Relaxed structures from a DFT study of the aqueous cleavage of the Si-Cl bond of Si(OSiH3)(OH)2-Cl (a cluster model of SiO2 with leftover Cl) by HF2⁻; 3 further explicit waters

They can include metastable forms and fragments. Learned potentials proposed many of the starting structures.

The reactants' complex (1 Cl, 2 F, 12 H, 6 O and 2 Si atoms, charge -1, singlet), relaxed in B3LYP-D4 in a continuum of water:
23
pbc="F F F"
O -0.377 0.268 1.66
Si -0.476 1.29 0.414
O -1.559 0.91 -0.724
O -0.862 2.757 0.964
Si -0.509 4.084 1.877
Cl 1.412 1.429 -0.477
F -1.531 -1.4 -1.843
F -1.809 -3.092 -0.282
O 0.272 -2.24 1.316
O 2.342 -2.301 -0.482
O 0.98 -1.523 -2.728
H 1.226 -0.618 -2.973
H -1.548 0.01 -1.161
H -1.598 5.067 1.681
H 0.783 4.661 1.435
H -0.422 3.699 3.305
H -1.7 -2.338 -0.995
H -0.471 -2.635 0.813
H -0.117 -0.698 1.52
H 1.897 -1.989 -1.31
H 1.042 -2.275 0.694
H 2.988 -1.611 -0.269
H 0.038 -1.457 -2.433

The products' complex (1 Cl, 2 F, 12 H, 6 O and 2 Si atoms, charge -1, singlet), relaxed in B3LYP-D4 in a continuum of water:
23
pbc="F F F"
O 1.366 1.249 -1.823
Si 0.13 1.624 -0.86
O 0.537 1.675 0.707
O -1.157 0.655 -1.088
Si -2.798 0.581 -0.825
Cl 2.894 -1.376 -1.475
F -0.302 3.102 -1.328
F -1.078 0.387 2.215
O 2.505 -0.305 1.483
O 0.197 -1.558 1.84
O -0.065 -2.16 -0.723
H 1.872 0.399 -1.714
H -0.112 1.261 1.354
H -3.483 0.721 -2.13
H -3.209 1.675 0.083
H -3.101 -0.739 -0.233
H -0.467 -0.641 2.038
H 2.755 -0.658 0.598
H 2.038 0.531 1.276
H 1.129 -1.175 1.801
H 0.027 -1.849 0.889
H 0.865 -2.017 -1.019
H -0.542 -1.384 -1.067

An intermediate (1 Cl, 2 F, 12 H, 6 O and 2 Si atoms, charge -1, singlet), relaxed in B3LYP-D4 in a continuum of water:
23
pbc="F F F"
O 1.535 0.849 0.356
Si 1.257 -0.708 0.865
O 2.215 -1.436 2.008
O 0.125 -1.59 0.061
Si -0.108 -2.58 -1.229
Cl 2.889 -1.373 -0.731
F 0.057 2.999 1.294
F 0.098 -0.214 2.044
O -2.457 0.156 1.06
O 0.237 1.342 -2.054
O -1.592 2.328 -0.297
H 1.041 1.541 0.845
H 1.843 -1.369 2.901
H 0.685 -3.827 -1.114
H 0.192 -1.908 -2.513
H -1.55 -2.936 -1.211
H -1.583 -0.089 1.432
H -1.993 1.517 0.118
H -2.71 -0.6 0.507
H 0.852 1.159 -1.307
H 0.685 2.008 -2.597
H -1.027 1.991 -1.042
H -0.693 2.741 0.604
